Relaxed crystal structures

Sc3Co2Al (Fd-3m), relaxed in r2SCAN:
{"group": "Fd-3m", "origin": 2, "cell": {"a": 11.759}, "sites": [["Co", "32e", 0.2036, 0.2036, 0.2036], ["Al", "16c", 0, 0, 0], ["Sc", "48f", 0.4252, 0.125, 0.125]]}

Sc4CoIr (F-43m), relaxed in r2SCAN:
{"group": "F-43m", "cell": {"a": 12.146}, "sites": [["Co", "16e", 0.0896, 0.0896, 0.0896], ["Ir", "16e", 0.6621, 0.6621, 0.6621], ["Sc", "16e", 0.8814, 0.8814, 0.8814], ["Sc", "24f", 0.3128, 0, 0], ["Sc", "24g", 0.4409, 0.25, 0.25]]}

Th4Co5AlSi14 (I4), relaxed in r2SCAN:
{"group": "I4", "cell": {"a": 9.179, "c": 9.561}, "sites": [["Th", "8c", 0.1988, 0.4016, 0], ["Co", "2a", 0, 0, 0.6538], ["Co", "8c", 0.1922, 0.3958, 0.6603], ["Al", "2a", 0, 0, 0.4101], ["Si", "8c", 0.2164, 0.404, 0.4297], ["Si", "4b", 0, 0.5, 0.2633], ["Si", "8c", 0.1013, 0.203, 0.2501], ["Si", "8c", 0.4037, 0.3063, 0.2664]]}

Th7Co4Si9 (P-6), relaxed in r2SCAN:
{"group": "P-6", "cell": {"a": 10.712, "c": 4.102}, "sites": [["Th", "1f", "2/3", "1/3", 0.5], ["Th", "3k", 0.8113, 0.7539, 0.5], ["Th", "3k", 0.526, 0.906, 0.5], ["Co", "1c", "1/3", "2/3", 0], ["Co", "3j", 0.4196, 0.286, 0], ["Si", "3j", 0.1816, 0.233, 0], ["Si", "3j", 0.1467, 0.436, 0], ["Si", "3j", 0.482, 0.1041, 0]]}

Th4Co2Si5 (Cmmm), relaxed in r2SCAN:
{"group": "Cmmm", "cell": {"a": 16.382, "b": 13.808, "c": 4.112}, "sites": [["Th", "4h", 0.1333, 0, 0.5], ["Th", "4h", 0.3764, 0, 0.5], ["Th", "4j", 0, 0.2502, 0.5], ["Th", "4f", 0.25, 0.25, 0.5], ["Co", "8p", 0.1257, 0.3338, 0], ["Si", "8p", 0.1225, 0.166, 0], ["Si", "8p", 0.2534, 0.0863, 0], ["Si", "4i", 0, 0.411, 0]]}

Y3Th5Co5Si9 (Amm2), relaxed in r2SCAN:
{"group": "Amm2", "cell": {"a": 4.055, "b": 16.091, "c": 13.947}, "sites": [["Y", "4e", 0.5, 0.1408, 0], ["Y", "2b", 0.5, 0, 0.7555], ["Th", "2b", 0.5, 0, 0.251], ["Th", "4e", 0.5, 0.3778, 0.0047], ["Th", "4e", 0.5, 0.2465, 0.246], ["Co", "4d", 0, 0.2512, 0.0808], ["Co", "4d", 0, 0.1203, 0.3241], ["Co", "2a", 0, 0, 0.585], ["Si", "4d", 0, 0.1263, 0.1597], ["Si", "4d", 0, 0.1222, 0.8408], ["Si", "4d", 0, 0.2584, 0.9151], ["Si", "4d", 0, 0.1233, 0.668], ["Si", "2a", 0, 0, 0.4176]]}

Th8Co5Si9 (Amm2), relaxed in r2SCAN:
{"group": "Amm2", "cell": {"a": 4.102, "b": 16.067, "c": 14.122}, "sites": [["Th", "4e", 0.5, 0.1383, 0], ["Th", "2b", 0.5, 0, 0.7418], ["Th", "2b", 0.5, 0, 0.2572], ["Th", "4e", 0.5, 0.3763, 0.0016], ["Th", "4e", 0.5, 0.2447, 0.2462], ["Co", "4d", 0, 0.2405, 0.0736], ["Co", "4d", 0, 0.1188, 0.3273], ["Co", "2a", 0, 0, 0.5923], ["Si", "4d", 0, 0.1235, 0.1664], ["Si", "4d", 0, 0.1251, 0.8327], ["Si", "4d", 0, 0.2592, 0.9117], ["Si", "4d", 0, 0.1319, 0.66], ["Si", "2a", 0, 0, 0.4234]]}

Th7Co4Si9 (P-6), relaxed in r2SCAN:
{"group": "P-6", "cell": {"a": 10.277, "c": 4.357}, "sites": [["Th", "1f", "2/3", "1/3", 0.5], ["Th", "3k", 0.8068, 0.7614, 0.5], ["Th", "3k", 0.5172, 0.8985, 0.5], ["Co", "1c", "1/3", "2/3", 0], ["Co", "3j", 0.1267, 0.1641, 0], ["Si", "3j", 0.3955, 0.2772, 0], ["Si", "3j", 0.1499, 0.418, 0], ["Si", "3j", 0.4818, 0.0984, 0]]}

Th7CoCu3Si9 (P-6), relaxed in r2SCAN:
{"group": "P-6", "cell": {"a": 10.584, "c": 4.291}, "sites": [["Th", "1f", "2/3", "1/3", 0.5], ["Th", "3k", 0.7992, 0.7492, 0.5], ["Th", "3k", 0.5192, 0.8986, 0.5], ["Co", "1c", "1/3", "2/3", 0], ["Cu", "3j", 0.1682, 0.2188, 0], ["Si", "3j", 0.4116, 0.2806, 0], ["Si", "3j", 0.149, 0.4317, 0], ["Si", "3j", 0.4796, 0.0972, 0]]}

Th7UCo4Si10 (Amm2), relaxed in r2SCAN:
{"group": "Amm2", "cell": {"a": 4.102, "b": 16.245, "c": 13.821}, "sites": [["Th", "4e", 0.5, 0.1309, 0], ["Th", "2b", 0.5, 0, 0.7501], ["U", "2b", 0.5, 0, 0.2551], ["Th", "4e", 0.5, 0.3762, 0.0021], ["Th", "4e", 0.5, 0.2487, 0.2487], ["Co", "4d", 0, 0.1224, 0.3314], ["Co", "4d", 0, 0.1273, 0.6662], ["Si", "4d", 0, 0.1175, 0.1648], ["Si", "4d", 0, 0.123, 0.8336], ["Si", "4d", 0, 0.2512, 0.0858], ["Si", "4d", 0, 0.254, 0.9133], ["Si", "2a", 0, 0, 0.4122], ["Si", "2a", 0, 0, 0.59]]}

Th7Co4Ge3Si6 (P-6), relaxed in r2SCAN:
{"group": "P-6", "cell": {"a": 10.769, "c": 4.106}, "sites": [["Th", "1f", "2/3", "1/3", 0.5], ["Th", "3k", 0.808, 0.7484, 0.5], ["Th", "3k", 0.5261, 0.9053, 0.5], ["Co", "1c", "1/3", "2/3", 0], ["Co", "3j", 0.4219, 0.2842, 0], ["Ge", "3j", 0.1751, 0.227, 0], ["Si", "3j", 0.1462, 0.4388, 0], ["Si", "3j", 0.4845, 0.1039, 0]]}

Th7Co4Ge2Si7 (Pm), relaxed in r2SCAN:
{"group": "Pm", "cell": {"a": 10.733, "b": 4.105, "c": 10.759, "beta": 119.88}, "sites": [["Th", "1b", 0.6667, 0.5, 0.3333], ["Th", "1b", 0.8163, 0.5, 0.7545], ["Th", "1b", 0.2506, 0.5, 0.0586], ["Th", "1b", 0.9451, 0.5, 0.1971], ["Th", "1b", 0.5297, 0.5, 0.9086], ["Th", "1b", 0.0985, 0.5, 0.625], ["Th", "1b", 0.3846, 0.5, 0.4781], ["Co", "1a", 0.3387, 0, 0.671], ["Co", "1a", 0.4296, 0, 0.2915], ["Co", "1a", 0.7195, 0, 0.1426], ["Co", "1a", 0.8719, 0, 0.5881], ["Ge", "1a", 0.1807, 0, 0.2311], ["Ge", "1a", 0.7782, 0, 0.9533], ["Si", "1a", 0.0573, 0, 0.8233], ["Si", "1a", 0.151, 0, 0.4431], ["Si", "1a", 0.5671, 0, 0.7122], ["Si", "1a", 0.2943, 0, 0.8567], ["Si", "1a", 0.4858, 0, 0.1062], ["Si", "1a", 0.8999, 0, 0.3857], ["Si", "1a", 0.6271, 0, 0.5216]]}

Th7Co4Ge2Si7 (P21/m), relaxed in r2SCAN:
{"group": "P2_1/m", "cell": {"a": 10.733, "b": 8.252, "c": 10.753, "beta": 119.91}, "sites": [["Th", "2a", 0, 0, 0], ["Th", "4f", 0.1445, -0.0034, 0.4253], ["Th", "4f", 0.5729, -0.0031, 0.7149], ["Th", "4f", 0.2809, -0.0039, 0.8585], ["Co", "2e", 0.6673, 0.25, 0.3342], ["Co", "2e", 0.7665, 0.25, 0.9623], ["Co", "2e", 0.0423, 0.25, 0.8072], ["Co", "2e", 0.1991, 0.25, 0.2422], ["Ge", "2e", 0.5187, 0.25, 0.8979], ["Ge", "2e", 0.1029, 0.25, 0.6212], ["Si", "2e", 0.3796, 0.25, 0.4766], ["Si", "2e", 0.4818, 0.25, 0.105], ["Si", "2e", 0.8966, 0.25, 0.3774], ["Si", "2e", 0.6204, 0.25, 0.519], ["Si", "2e", 0.8118, 0.25, 0.7726], ["Si", "2e", 0.2293, 0.25, 0.0436], ["Si", "2e", 0.9623, 0.25, 0.1894]]}

Th7Co4Ge2Si7 (Cmmm), relaxed in r2SCAN:
{"group": "Cmmm", "cell": {"a": 4.177, "b": 49.074, "c": 4.194}, "sites": [["Th", "2a", 0, 0, 0], ["Si", "2c", 0.5, 0, 0.5], ["Th", "4j", 0, 0.4397, 0.5], ["Ge", "4i", 0, 0.0632, 0], ["Th", "4i", 0, 0.1247, 0], ["Si", "4j", 0, 0.3561, 0.5], ["Co", "4j", 0, 0.1673, 0.5], ["Co", "4i", 0, 0.3326, 0], ["Si", "4i", 0, 0.1891, 0], ["Th", "4j", 0, 0.2874, 0.5], ["Si", "4i", 0, 0.2382, 0]]}
